Relaxed structures: Immm Ti3B4(001) on Pm-3m ScAl3(111)

6 cells of Ti3B4(001) on 2 of ScAl3(111), with [100] along [10-1]; the film is strained by +2.4% and −4.9% in the plane and +0.0% along its normal. The learned potential PET-MAD placed the film on the substrate, for up to three pairs of terminations. DFT then relaxed up to 6 Å on each side of the interface, with the rest of the substrate held and the rest of the film rigid, and the same atoms of each slab alone.

The interface (30 Al, 48 B, 10 Sc and 36 Ti atoms), relaxed in r2SCAN+rVV10:
124
Lattice="5.7692 0 0 0 9.9926 0 0 0 38.4" pbc="T T F"
Al 1.458 0.847 7.359
Al 4.307 0.847 7.361
Al 2.882 3.308 7.36
Sc 5.764 3.335 7.445
Al 1.422 5.843 7.361
Al 4.343 5.844 7.359
Sc 2.88 8.331 7.445
Al 5.767 8.304 7.36
Al 2.882 0.013 9.759
Sc 5.766 0.001 9.823
Al 1.451 2.494 9.761
Al 4.314 2.494 9.761
Sc 2.882 4.997 9.823
Al 5.766 5.01 9.759
Al 1.429 7.49 9.761
Al 4.335 7.49 9.761
Al 0 1.665 12.14
Sc 2.885 1.665 12.14
Al 1.442 4.164 12.14
Al 4.327 4.164 12.14
Sc 0 6.662 12.14
Al 2.885 6.662 12.14
Al 1.442 9.16 12.14
Al 4.327 9.16 12.14
Al 0.01 8.382 14.405
Sc 2.893 8.373 14.434
Al 1.445 0.868 14.523
Al 4.331 0.865 14.53
Al 1.449 5.795 14.472
Al 4.329 5.796 14.463
Sc -0.001 3.326 14.584
Al 2.886 3.325 14.62
Al 1.409 7.462 16.587
Al 4.408 7.459 16.581
Sc 0.027 9.856 16.848
Sc 2.914 5.142 16.927
Al 2.92 9.401 17.523
Al 2.937 2.347 17.604
Al 0.037 5.441 17.581
Al 0.054 2.509 17.71
Ti 1.486 7.415 19.272
Ti 4.376 7.417 19.268
Ti 1.463 0.785 19.355
Ti 4.399 0.785 19.355
Ti 1.528 4.058 19.365
Ti 4.335 4.058 19.364
B 0.046 5.754 20.019
B 2.931 5.753 20.024
B 0.046 9.085 20.036
B 2.931 9.072 20.015
B 0.047 2.44 20.075
B 2.932 2.404 20.084
B 1.488 5.756 20.932
B 4.375 5.756 20.931
B 1.492 9.079 20.93
B 4.371 9.079 20.929
B 1.489 2.422 20.983
B 4.375 2.421 20.983
Ti 0.047 0.747 21.839
Ti 2.932 0.748 21.828
Ti 0.047 4.096 21.829
Ti 2.932 4.096 21.843
Ti 0.047 7.422 21.804
Ti 2.932 7.412 21.806
B 1.489 2.421 22.731
B 4.375 2.421 22.731
B 1.488 5.76 22.706
B 4.376 5.76 22.706
B 1.492 9.077 22.706
B 4.372 9.077 22.706
B 0.047 5.759 23.647
B 2.932 5.757 23.641
B 0.047 9.079 23.64
B 2.932 9.08 23.645
B 0.047 2.422 23.664
B 2.932 2.421 23.665
Ti 1.489 0.756 24.348
Ti 4.374 0.756 24.348
Ti 1.489 4.087 24.348
Ti 4.374 4.087 24.348
Ti 1.489 7.418 24.348
Ti 4.374 7.418 24.348
Ti 0.047 2.422 26.146
Ti 2.932 2.422 26.146
Ti 0.047 5.753 26.146
Ti 2.932 5.753 26.146
Ti 0.047 9.084 26.146
Ti 2.932 9.084 26.146
B 1.488 0.758 26.845
B 4.373 0.758 26.845
B 1.488 4.088 26.845
B 4.373 4.088 26.845
B 1.488 7.419 26.845
B 4.373 7.419 26.845
B 0.046 0.757 27.77
B 2.931 0.757 27.77
B 0.046 4.088 27.77
B 2.931 4.088 27.77
B 0.046 7.419 27.77
B 2.931 7.419 27.77
Ti 1.488 2.422 28.667
Ti 4.373 2.422 28.667
Ti 1.488 5.753 28.667
Ti 4.373 5.753 28.667
Ti 1.488 9.084 28.667
Ti 4.373 9.084 28.667
B 0.046 0.757 29.531
B 2.931 0.757 29.531
B 0.046 4.087 29.531
B 2.931 4.087 29.531
B 0.046 7.418 29.531
B 2.931 7.418 29.531
B 1.488 0.757 30.459
B 4.373 0.757 30.459
B 1.488 4.088 30.459
B 4.373 4.088 30.459
B 1.488 7.419 30.459
B 4.373 7.419 30.459
Ti 0.046 2.425 31.121
Ti 2.93 2.425 31.121
Ti 0.046 5.756 31.121
Ti 2.93 5.756 31.121
Ti 0.046 9.087 31.121
Ti 2.93 9.087 31.121

The strained slab of Immm Ti3B4(001) alone (48 B and 36 Ti atoms), relaxed in r2SCAN+rVV10:
84
Lattice="5.7692 0 0 0 9.9926 0 0 0 25.6" pbc="T T F"
Ti 1.498 0.764 6.918
Ti 4.383 0.764 6.918
Ti 1.498 4.095 6.918
Ti 4.383 4.095 6.918
Ti 1.498 7.426 6.918
Ti 4.383 7.426 6.918
B 0.056 2.429 7.597
B 2.941 2.429 7.597
B 0.056 5.76 7.597
B 2.941 5.76 7.597
B 0.056 9.091 7.597
B 2.941 9.091 7.597
B 1.498 2.429 8.509
B 4.383 2.429 8.509
B 1.498 5.76 8.51
B 4.383 5.76 8.509
B 1.498 9.091 8.509
B 4.383 9.091 8.509
Ti 0.056 0.764 9.38
Ti 2.941 0.764 9.38
Ti 0.056 4.095 9.38
Ti 2.941 4.095 9.38
Ti 0.056 7.425 9.38
Ti 2.941 7.425 9.38
B 1.498 2.429 10.277
B 4.383 2.429 10.277
B 1.498 5.76 10.277
B 4.383 5.76 10.277
B 1.498 9.091 10.277
B 4.383 9.091 10.277
B 0.056 2.429 11.213
B 2.941 2.429 11.213
B 0.056 5.76 11.213
B 2.941 5.76 11.213
B 0.056 9.091 11.213
B 2.941 9.091 11.213
Ti 1.499 0.764 11.901
Ti 4.383 0.764 11.901
Ti 1.499 4.095 11.901
Ti 4.383 4.095 11.901
Ti 1.499 7.425 11.901
Ti 4.383 7.425 11.901
Ti 0.056 2.429 13.7
Ti 2.941 2.429 13.7
Ti 0.056 5.76 13.7
Ti 2.941 5.76 13.7
Ti 0.056 9.091 13.7
Ti 2.941 9.091 13.7
B 1.498 0.765 14.398
B 4.382 0.765 14.398
B 1.498 4.096 14.398
B 4.382 4.096 14.398
B 1.498 7.427 14.398
B 4.382 7.427 14.398
B 0.056 0.764 15.323
B 2.94 0.764 15.323
B 0.056 4.095 15.323
B 2.94 4.095 15.323
B 0.056 7.426 15.323
B 2.94 7.426 15.323
Ti 1.497 2.429 16.22
Ti 4.382 2.429 16.22
Ti 1.497 5.76 16.22
Ti 4.382 5.76 16.22
Ti 1.497 9.091 16.22
Ti 4.382 9.091 16.22
B 0.055 0.764 17.084
B 2.94 0.764 17.084
B 0.055 4.095 17.084
B 2.94 4.095 17.084
B 0.055 7.426 17.084
B 2.94 7.426 17.084
B 1.498 0.764 18.012
B 4.382 0.764 18.012
B 1.498 4.095 18.012
B 4.382 4.095 18.012
B 1.498 7.426 18.012
B 4.382 7.426 18.012
Ti 0.055 2.432 18.674
Ti 2.939 2.432 18.674
Ti 0.055 5.763 18.674
Ti 2.939 5.763 18.674
Ti 0.055 9.094 18.674
Ti 2.939 9.094 18.674
